Relaxed structures from a DFT study of Al(C2H5)3 adsorbed on Al-terminated θ-CuAl2(001) precovered with 21.9 Cu per nm²

They can include metastable forms and reference structures, such as a clean host or a free molecule. Learned potentials proposed many of the starting structures, and made any amorphous part.

A slab (Al65C6Cu56H15), relaxed in rev-vdW-DF2 with the first 48 atoms held:
142
Lattice="12.0884 0 0 0 12.0884 0 0 0 27.5" pbc="T T F"
Al 3.979 0.957 6
Al 10.023 0.957 6
Al 0.957 2.065 6
Al 7.001 2.065 6
Al 5.088 3.979 6
Al 11.132 3.979 6
Al 2.065 5.088 6
Al 8.11 5.088 6
Al 3.979 7.001 6
Al 10.023 7.001 6
Al 0.957 8.11 6
Al 7.001 8.11 6
Al 5.088 10.023 6
Al 11.132 10.023 6
Al 2.065 11.132 6
Al 8.11 11.132 6
Cu 0 0 7.218
Cu 6.044 0 7.218
Cu 3.022 3.022 7.218
Cu 9.066 3.022 7.218
Cu 0 6.044 7.218
Cu 6.044 6.044 7.218
Cu 3.022 9.066 7.218
Cu 9.066 9.066 7.218
Al 2.065 0.957 8.435
Al 8.11 0.957 8.435
Al 5.088 2.065 8.435
Al 11.132 2.065 8.435
Al 0.957 3.979 8.435
Al 7.001 3.979 8.435
Al 3.979 5.088 8.435
Al 10.023 5.088 8.435
Al 2.065 7.001 8.435
Al 8.11 7.001 8.435
Al 5.088 8.11 8.435
Al 11.132 8.11 8.435
Al 0.957 10.023 8.435
Al 7.001 10.023 8.435
Al 3.979 11.132 8.435
Al 10.023 11.132 8.435
Cu 0 0 9.653
Cu 6.044 0 9.653
Cu 3.022 3.022 9.653
Cu 9.066 3.022 9.653
Cu 0 6.044 9.653
Cu 6.044 6.044 9.653
Cu 3.022 9.066 9.653
Cu 9.066 9.066 9.653
Al 5.075 10.027 10.611
Al 11.154 10.039 10.734
Al 10.028 0.958 10.828
Al 6.982 2.058 10.822
Al 11.16 3.977 10.783
Al 2.045 5.038 10.788
Al 8.149 5.09 10.768
Al 4.032 6.985 10.784
Al 7.008 8.11 10.798
Al 2.109 11.141 10.849
Al 8.141 11.123 10.831
Al 3.994 0.943 10.869
Al 0.95 2.036 10.863
Al 5.077 3.923 10.854
Al 10.072 7.043 10.859
Al 1.091 8.06 10.858
Cu 2.946 2.923 12.127
Cu 9.105 3.038 12.117
Cu 6.124 5.876 12.148
Cu 9.126 9.062 12.145
Cu 6.03 11.933 12.114
Cu 12.081 12.068 12.065
Cu 12.082 6.058 12.164
Cu 3.219 9.074 12.164
Cu 11.53 8.57 12.64
Cu 2.468 6.659 12.662
Cu 5.768 9.476 12.815
Al 7.979 1.076 13.17
Cu 8.483 5.286 13.264
Al 1.224 10.229 13.283
Al 4.921 1.744 13.43
Al 6.782 3.627 13.383
Al 4.172 4.808 13.374
Al 7.425 7.59 13.441
Al 10.835 1.521 13.469
Al 10.83 4.328 13.536
Al 3.862 11.114 13.496
Al 1.666 1.036 13.585
Al 1.421 4.497 13.575
Al 7.829 10.521 13.633
Al 10.547 10.701 13.673
Al 10.087 6.997 13.809
Al 4.54 7.606 13.795
Al 0.719 7.348 14.324
Cu 2.951 2.89 14.582
Cu 6.015 11.759 14.623
Cu 9.165 2.857 14.718
Cu 5.965 5.884 14.789
Cu 2.666 8.827 14.903
Cu 0.132 2.882 15.038
Cu 9.258 0.342 15.105
Cu 2.817 6.082 15.125
Cu 9.03 8.908 15.052
Cu 11.92 0.096 15.264
Cu 6.421 8.82 15.278
Cu 6.983 1.795 15.387
Cu 5.158 3.493 15.363
Cu 0.212 9.563 15.416
Cu 2.181 11.242 15.406
Cu 4.095 0.822 15.578
Cu 9.908 5.123 15.671
Cu 0.253 5.333 15.72
Cu 8.128 6.759 15.694
Cu 7.532 4.303 15.759
Cu 4.487 10.25 15.827
Cu 1.767 1.46 16.142
Cu 10.863 7.522 16.061
Cu 7.7 10.795 16.123
Cu 4.466 7.597 16.26
Cu 10.266 10.524 16.27
Cu 2.278 4.037 16.531
Cu 1.251 7.553 16.655
Al 2.862 6.154 17.733
H 5.847 4.95 17.774
H 5.333 7.497 17.984
H 0.23 3.646 18.435
C 4.697 6.693 18.448
H 1.641 9.781 18.381
H 2.739 3.352 18.522
C 2.289 4.353 18.691
C 5.613 5.488 18.709
C 1.578 7.622 18.726
H 0.478 7.601 18.833
H 3.206 9.104 18.829
C 2.124 9.028 19.022
C 0.832 4.21 19.163
H 6.575 5.788 19.156
H 0.337 5.183 19.292
H 5.146 4.759 19.391
H 4.417 7.183 19.401
H 2.922 4.72 19.527
H 1.891 6.936 19.545
H 0.773 3.675 20.125
H 1.948 9.318 20.071

A slab (Al65C6Cu56H15), relaxed in rev-vdW-DF2 with the first 48 atoms held:
142
Lattice="12.0884 0 0 0 12.0884 0 0 0 27.5" pbc="T T F"
Al 3.979 0.957 6
Al 10.023 0.957 6
Al 0.957 2.065 6
Al 7.001 2.065 6
Al 5.088 3.979 6
Al 11.132 3.979 6
Al 2.065 5.088 6
Al 8.11 5.088 6
Al 3.979 7.001 6
Al 10.023 7.001 6
Al 0.957 8.11 6
Al 7.001 8.11 6
Al 5.088 10.023 6
Al 11.132 10.023 6
Al 2.065 11.132 6
Al 8.11 11.132 6
Cu 0 0 7.218
Cu 6.044 0 7.218
Cu 3.022 3.022 7.218
Cu 9.066 3.022 7.218
Cu 0 6.044 7.218
Cu 6.044 6.044 7.218
Cu 3.022 9.066 7.218
Cu 9.066 9.066 7.218
Al 2.065 0.957 8.435
Al 8.11 0.957 8.435
Al 5.088 2.065 8.435
Al 11.132 2.065 8.435
Al 0.957 3.979 8.435
Al 7.001 3.979 8.435
Al 3.979 5.088 8.435
Al 10.023 5.088 8.435
Al 2.065 7.001 8.435
Al 8.11 7.001 8.435
Al 5.088 8.11 8.435
Al 11.132 8.11 8.435
Al 0.957 10.023 8.435
Al 7.001 10.023 8.435
Al 3.979 11.132 8.435
Al 10.023 11.132 8.435
Cu 0 0 9.653
Cu 6.044 0 9.653
Cu 3.022 3.022 9.653
Cu 9.066 3.022 9.653
Cu 0 6.044 9.653
Cu 6.044 6.044 9.653
Cu 3.022 9.066 9.653
Cu 9.066 9.066 9.653
Al 8.072 5.042 10.63
Al 5.061 10.036 10.627
Al 1.067 8.024 10.715
Al 4.011 1.01 10.777
Al 10.027 0.969 10.795
Al 7.007 2.084 10.845
Al 5.112 3.975 10.844
Al 11.144 3.976 10.843
Al 2.068 5.072 10.806
Al 10.047 7.04 10.771
Al 2.046 11.113 10.841
Al 8.147 11.144 10.812
Al 0.957 2.064 10.859
Al 4.03 7.025 10.888
Al 6.983 8.135 10.859
Al 11.188 9.971 10.864
Cu 6.155 0.014 12.094
Cu 3.03 2.985 12.133
Cu 9.06 3.131 12.13
Cu 11.999 6.04 12.141
Cu 9.073 9.108 12.141
Cu 0.013 12.077 12.111
Cu 6.202 6.046 12.178
Cu 3.024 9.101 12.239
Cu 8.779 5.992 12.658
Cu 2.343 6.666 12.815
Cu 0.325 8.495 12.904
Cu 5.714 9.618 12.864
Al 3.793 11.51 12.911
Al 4.354 4.87 13.302
Al 7.884 1.32 13.4
Al 10.701 1.58 13.36
Al 5.077 2.059 13.469
Al 1.29 4.354 13.478
Al 1.575 1.443 13.571
Al 10.665 10.57 13.603
Al 7.239 4.113 13.722
Al 10.581 4.512 13.663
Al 7.398 7.796 13.707
Al 7.847 10.642 13.725
Al 4.554 7.58 13.8
Al 10.24 7.635 13.843
Al 1.393 10.521 13.838
Cu 5.709 11.898 14.471
Cu 0.264 6.42 14.563
Cu 3.092 3.213 14.695
Cu 3.792 9.793 14.726
Cu 9.397 0.161 15.025
Cu 12.052 0.168 15.012
Cu 9.284 2.808 15.084
Cu 11.853 2.81 15.072
Cu 8.82 5.79 15.08
Cu 6.113 6.094 15.118
Al 2.071 8.084 15.118
Cu 3.184 5.804 15.213
Cu 2.763 11.983 15.215
Cu 11.847 9.065 15.269
Cu 6.186 9.287 15.307
Cu 5.325 3.756 15.419
Cu 6.956 1.773 15.642
Cu 9.342 9.637 15.569
Cu 4.444 1.476 15.939
Cu 1.3 4.46 16.029
Cu 1.742 1.863 16.126
Cu 10.911 4.91 16.099
Cu 7.389 11.271 16.145
Cu 7.556 4.153 16.232
Cu 7.875 7.731 16.159
Cu 10.382 7.344 16.273
Cu 4.342 7.803 16.299
Cu 4.836 11.11 16.519
Cu 0.745 6.789 16.852
Al 2.992 6.33 17.783
H 6.684 7.367 18.133
H 1.792 3.351 18.211
H 4.691 8.789 18.251
H 0.5 9.337 18.326
H 4.197 4.141 18.355
C 4.547 7.704 18.43
H 2.243 9.308 18.577
H 5.85 5.958 18.795
C 5.879 7.057 18.828
C 1.265 7.342 18.781
C 3.392 4.702 18.865
C 1.295 8.871 18.927
H 0.251 6.952 19.005
C 2.213 3.768 19.151
H 3.872 7.723 19.309
H 1.847 6.866 19.6
H 1.38 4.282 19.657
H 2.499 2.904 19.774
H 3.826 5.05 19.822
H 6.195 7.359 19.84
H 1.148 9.184 19.974

A slab (Al65C6Cu56H15), relaxed in rev-vdW-DF2 with the first 48 atoms held:
142
Lattice="12.0884 0 0 0 12.0884 0 0 0 27.5" pbc="T T F"
Al 3.979 0.957 6
Al 10.023 0.957 6
Al 0.957 2.065 6
Al 7.001 2.065 6
Al 5.088 3.979 6
Al 11.132 3.979 6
Al 2.065 5.088 6
Al 8.11 5.088 6
Al 3.979 7.001 6
Al 10.023 7.001 6
Al 0.957 8.11 6
Al 7.001 8.11 6
Al 5.088 10.023 6
Al 11.132 10.023 6
Al 2.065 11.132 6
Al 8.11 11.132 6
Cu 0 0 7.218
Cu 6.044 0 7.218
Cu 3.022 3.022 7.218
Cu 9.066 3.022 7.218
Cu 0 6.044 7.218
Cu 6.044 6.044 7.218
Cu 3.022 9.066 7.218
Cu 9.066 9.066 7.218
Al 2.065 0.957 8.435
Al 8.11 0.957 8.435
Al 5.088 2.065 8.435
Al 11.132 2.065 8.435
Al 0.957 3.979 8.435
Al 7.001 3.979 8.435
Al 3.979 5.088 8.435
Al 10.023 5.088 8.435
Al 2.065 7.001 8.435
Al 8.11 7.001 8.435
Al 5.088 8.11 8.435
Al 11.132 8.11 8.435
Al 0.957 10.023 8.435
Al 7.001 10.023 8.435
Al 3.979 11.132 8.435
Al 10.023 11.132 8.435
Cu 0 0 9.653
Cu 6.044 0 9.653
Cu 3.022 3.022 9.653
Cu 9.066 3.022 9.653
Cu 0 6.044 9.653
Cu 6.044 6.044 9.653
Cu 3.022 9.066 9.653
Cu 9.066 9.066 9.653
Al 2.057 5.064 10.551
Al 8.148 5.084 10.73
Al 5.107 10.038 10.675
Al 10.023 0.962 10.848
Al 5.128 3.969 10.818
Al 11.179 3.971 10.848
Al 4.02 7.029 10.774
Al 1.027 8.11 10.79
Al 11.12 10.064 10.782
Al 8.154 11.122 10.808
Al 3.982 0.971 10.864
Al 7.012 2.05 10.863
Al 0.992 2.077 10.886
Al 10.168 7.052 10.865
Al 2.078 11.182 10.856
Al 7.049 8.114 10.952
Cu 12.058 0.035 12.096
Cu 9.07 3.023 12.098
Cu 6.104 6.063 12.122
Cu 3.121 9.171 12.139
Cu 3.035 3.183 12.155
Cu 0.241 6.021 12.181
Cu 9.144 9.033 12.165
Cu 6.116 12.018 12.15
Cu 2.806 5.785 12.609
Cu 8.512 6.557 12.648
Cu 11.544 8.473 12.657
Cu 5.544 9.494 12.98
Al 5.052 1.924 13.212
Al 11.176 2.103 13.257
Al 10.382 4.947 13.328
Al 2.077 1.203 13.383
Al 8.069 1.204 13.434
Al 1.171 10.297 13.38
Al 4.713 4.59 13.546
Al 7.696 10.541 13.51
Al 3.975 11.364 13.451
Al 7.375 4.418 13.57
Al 4.405 7.392 13.604
Al 1.194 4.17 13.718
Al 1.576 7.587 13.723
Al 10.418 10.623 13.678
Al 7.068 7.905 14.14
Al 9.929 7.499 14.376
Cu 0.035 0.147 14.532
Cu 9.192 3.146 14.6
Cu 3.091 9.283 14.69
Cu 6.218 0.219 14.831
Cu 3.207 3.3 14.934
Cu 0.01 6.174 15.046
Cu 3.18 5.848 15.103
Cu 11.923 8.927 15.102
Cu 5.751 3.077 15.234
Cu 11.478 3.569 15.265
Cu 5.835 5.915 15.333
Cu 3.969 1.075 15.384
Cu 2.181 11.518 15.367
Cu 8.684 11.716 15.396
Cu 1.265 1.951 15.61
Cu 10.401 1.346 15.742
Cu 6.829 9.935 15.746
Cu 9.829 5.327 15.769
Cu 5.069 8.242 15.801
Cu 9.159 9.307 15.812
Cu 4.559 10.761 15.889
Cu 7.768 1.833 15.968
Cu 7.632 4.429 16.085
Cu 8.026 7 16.162
Cu 1.873 7.714 16.174
Cu 10.925 10.965 16.156
Cu 1.444 4.483 16.252
Cu 10.59 7.465 16.74
Al 0.501 6.463 17.686
H 4.245 7.107 17.889
H 11.029 3.605 18.012
H 1.515 3.898 18.132
H 2.368 8.719 18.075
C 2.167 7.653 18.305
C 0.793 4.649 18.554
H 3.356 5.838 18.724
C 3.475 6.93 18.66
H 10.356 9.518 18.742
C 11.007 7.434 18.818
C 11.582 3.914 18.915
H 9.966 7.072 18.902
H 0.004 9.347 19.01
H 1.547 7.749 19.222
C 11.114 8.905 19.253
H 11.775 3.004 19.506
H 10.902 4.551 19.502
H 1.338 4.957 19.469
H 11.516 6.796 19.575
H 3.886 7.283 19.62
H 10.955 9.019 20.338

A slab (Al65C6Cu56H15), relaxed in rev-vdW-DF2 with the first 48 atoms held:
142
Lattice="12.0884 0 0 0 12.0884 0 0 0 27.5" pbc="T T F"
Al 3.979 0.957 6
Al 10.023 0.957 6
Al 0.957 2.065 6
Al 7.001 2.065 6
Al 5.088 3.979 6
Al 11.132 3.979 6
Al 2.065 5.088 6
Al 8.11 5.088 6
Al 3.979 7.001 6
Al 10.023 7.001 6
Al 0.957 8.11 6
Al 7.001 8.11 6
Al 5.088 10.023 6
Al 11.132 10.023 6
Al 2.065 11.132 6
Al 8.11 11.132 6
Cu 0 0 7.218
Cu 6.044 0 7.218
Cu 3.022 3.022 7.218
Cu 9.066 3.022 7.218
Cu 0 6.044 7.218
Cu 6.044 6.044 7.218
Cu 3.022 9.066 7.218
Cu 9.066 9.066 7.218
Al 2.065 0.957 8.435
Al 8.11 0.957 8.435
Al 5.088 2.065 8.435
Al 11.132 2.065 8.435
Al 0.957 3.979 8.435
Al 7.001 3.979 8.435
Al 3.979 5.088 8.435
Al 10.023 5.088 8.435
Al 2.065 7.001 8.435
Al 8.11 7.001 8.435
Al 5.088 8.11 8.435
Al 11.132 8.11 8.435
Al 0.957 10.023 8.435
Al 7.001 10.023 8.435
Al 3.979 11.132 8.435
Al 10.023 11.132 8.435
Cu 0 0 9.653
Cu 6.044 0 9.653
Cu 3.022 3.022 9.653
Cu 9.066 3.022 9.653
Cu 0 6.044 9.653
Cu 6.044 6.044 9.653
Cu 3.022 9.066 9.653
Cu 9.066 9.066 9.653
Al 5.075 10.027 10.611
Al 11.155 10.039 10.735
Al 10.028 0.958 10.828
Al 6.982 2.058 10.822
Al 11.16 3.977 10.782
Al 2.045 5.039 10.788
Al 8.149 5.09 10.767
Al 4.033 6.986 10.784
Al 7.008 8.11 10.798
Al 2.11 11.142 10.847
Al 8.141 11.123 10.831
Al 3.995 0.945 10.87
Al 0.95 2.037 10.863
Al 5.077 3.924 10.855
Al 10.072 7.043 10.861
Al 1.091 8.06 10.858
Cu 2.947 2.925 12.127
Cu 9.105 3.039 12.117
Cu 6.125 5.877 12.148
Cu 9.127 9.064 12.145
Cu 6.031 11.934 12.114
Cu 12.082 12.07 12.065
Cu 12.084 6.059 12.165
Cu 3.219 9.075 12.163
Cu 11.531 8.571 12.641
Cu 2.469 6.66 12.664
Cu 5.769 9.478 12.815
Al 7.978 1.078 13.171
Cu 8.485 5.289 13.261
Al 1.225 10.232 13.281
Al 4.925 1.748 13.43
Al 6.784 3.631 13.386
Al 4.173 4.811 13.376
Al 7.427 7.591 13.44
Al 10.835 1.523 13.469
Al 10.831 4.33 13.534
Al 3.863 11.119 13.493
Al 1.664 1.041 13.586
Al 1.422 4.499 13.578
Al 7.83 10.524 13.633
Al 10.548 10.704 13.673
Al 10.088 6.998 13.81
Al 4.541 7.609 13.798
Al 0.72 7.349 14.326
Cu 2.955 2.889 14.58
Cu 6.017 11.762 14.623
Cu 9.168 2.859 14.719
Cu 5.967 5.888 14.791
Cu 2.665 8.832 14.898
Cu 0.126 2.886 15.042
Cu 9.258 0.344 15.105
Cu 2.819 6.087 15.129
Cu 9.033 8.91 15.051
Cu 11.919 0.101 15.266
Cu 6.423 8.821 15.277
Cu 6.983 1.8 15.387
Cu 5.158 3.499 15.367
Cu 0.21 9.566 15.412
Cu 2.18 11.246 15.403
Cu 4.095 0.824 15.576
Cu 9.914 5.122 15.673
Cu 0.26 5.335 15.728
Cu 8.134 6.76 15.692
Cu 7.535 4.306 15.76
Cu 4.487 10.253 15.822
Cu 1.767 1.466 16.141
Cu 10.865 7.523 16.062
Cu 7.701 10.796 16.123
Cu 4.465 7.604 16.262
Cu 10.266 10.527 16.271
Cu 2.291 4.043 16.527
Cu 1.254 7.562 16.655
Al 2.868 6.173 17.743
H 5.879 5.005 17.78
H 5.332 7.545 17.984
H 0.207 3.815 18.427
C 4.704 6.733 18.447
H 1.632 9.813 18.359
H 2.717 3.373 18.478
C 2.307 4.384 18.703
C 5.633 5.54 18.714
C 1.588 7.657 18.723
H 0.49 7.629 18.842
H 3.207 9.151 18.789
C 2.129 9.069 18.999
C 0.856 4.261 19.196
H 6.588 5.853 19.166
H 5.172 4.806 19.393
H 0.417 5.236 19.45
H 4.415 7.223 19.397
H 2.971 4.684 19.54
H 1.915 6.982 19.545
H 1.966 9.367 20.049
H 0.79 3.623 20.093

A slab (Al65C6Cu56H15), relaxed in rev-vdW-DF2 with the first 48 atoms held:
142
Lattice="12.0884 0 0 0 12.0884 0 0 0 27.5" pbc="T T F"
Al 3.979 0.957 6
Al 10.023 0.957 6
Al 0.957 2.065 6
Al 7.001 2.065 6
Al 5.088 3.979 6
Al 11.132 3.979 6
Al 2.065 5.088 6
Al 8.11 5.088 6
Al 3.979 7.001 6
Al 10.023 7.001 6
Al 0.957 8.11 6
Al 7.001 8.11 6
Al 5.088 10.023 6
Al 11.132 10.023 6
Al 2.065 11.132 6
Al 8.11 11.132 6
Cu 0 0 7.218
Cu 6.044 0 7.218
Cu 3.022 3.022 7.218
Cu 9.066 3.022 7.218
Cu 0 6.044 7.218
Cu 6.044 6.044 7.218
Cu 3.022 9.066 7.218
Cu 9.066 9.066 7.218
Al 2.065 0.957 8.435
Al 8.11 0.957 8.435
Al 5.088 2.065 8.435
Al 11.132 2.065 8.435
Al 0.957 3.979 8.435
Al 7.001 3.979 8.435
Al 3.979 5.088 8.435
Al 10.023 5.088 8.435
Al 2.065 7.001 8.435
Al 8.11 7.001 8.435
Al 5.088 8.11 8.435
Al 11.132 8.11 8.435
Al 0.957 10.023 8.435
Al 7.001 10.023 8.435
Al 3.979 11.132 8.435
Al 10.023 11.132 8.435
Cu 0 0 9.653
Cu 6.044 0 9.653
Cu 3.022 3.022 9.653
Cu 9.066 3.022 9.653
Cu 0 6.044 9.653
Cu 6.044 6.044 9.653
Cu 3.022 9.066 9.653
Cu 9.066 9.066 9.653
Al 2.084 5.081 10.64
Al 11.129 10.032 10.614
Al 5.113 10.043 10.734
Al 3.984 0.971 10.834
Al 0.949 2.069 10.839
Al 5.121 3.987 10.797
Al 8.099 5.049 10.786
Al 10.097 6.996 10.786
Al 0.976 8.108 10.827
Al 2.102 11.131 10.829
Al 8.159 11.154 10.842
Al 10.051 0.958 10.879
Al 7.001 2.053 10.852
Al 11.135 3.938 10.861
Al 4.018 7.022 10.936
Al 7.136 8.062 10.855
Cu 6.041 0.003 12.075
Cu 9.011 2.961 12.121
Cu 3.073 3.085 12.127
Cu 3.077 9.097 12.148
Cu 0.028 11.972 12.106
Cu 0.126 5.91 12.157
Cu 6.093 6.063 12.184
Cu 9.275 9.09 12.165
Cu 5.475 8.558 12.619
Cu 8.55 6.654 12.658
Cu 11.865 9.505 12.813
Cu 2.602 5.512 12.925
Al 1.948 1.144 13.213
Al 7.263 10.262 13.272
Al 4.805 1.595 13.435
Al 11.109 1.872 13.363
Al 10.284 4.827 13.373
Al 9.952 11.196 13.416
Al 7.747 1.131 13.525
Al 0.938 3.797 13.511
Al 1.388 7.613 13.537
Al 4.758 4.411 13.559
Al 7.474 4.498 13.651
Al 1.831 10.543 13.682
Al 4.527 10.656 13.699
Al 10.631 7.615 13.784
Al 4.08 7.083 14.004
Al 6.851 7.501 14.311
Cu 9.115 2.943 14.562
Cu 0.008 11.847 14.584
Cu 3.213 2.877 14.837
Cu 8.814 8.978 14.81
Cu 11.974 5.891 14.907
Cu 3.288 0.347 15.09
Cu 8.929 6.107 15.105
Cu 5.913 0.14 15.167
Cu 5.995 2.982 15.15
Cu 0.343 8.912 15.302
Cu 2.884 8.918 15.272
Cu 8.306 11.396 15.313
Cu 11.32 3.468 15.36
Cu 10.214 0.945 15.545
Cu 1.056 1.781 15.486
Cu 6.449 9.704 15.543
Cu 3.852 5.162 15.747
Cu 6.232 5.523 15.65
Cu 2.034 6.746 15.794
Cu 10.563 10.405 15.831
Cu 1.528 4.316 15.896
Cu 7.793 1.577 16.036
Cu 4.959 7.765 16.132
Cu 1.649 10.921 16.147
Cu 10.416 7.766 16.275
Cu 4.302 10.523 16.251
Cu 8.109 4.11 16.401
Cu 7.524 7.647 16.623
Al 9.042 6.146 17.731
H 11.563 7.485 17.751
H 10.603 3.286 18.078
H 7.966 3.556 18.228
H 11.472 5.862 18.302
C 10.889 6.8 18.34
C 8.724 4.306 18.595
H 5.373 7.241 18.632
C 7.553 7.399 18.715
H 7.504 8.505 18.724
C 10.005 3.544 18.969
H 6.162 5.708 18.993
C 6.22 6.792 19.177
H 9.781 2.599 19.49
H 8.2 4.659 19.504
H 8.318 7.222 19.5
H 10.649 4.143 19.63
C 10.866 7.382 19.765
H 10.35 8.353 19.796
H 11.886 7.54 20.152
H 6.04 6.961 20.253
H 10.352 6.713 20.475
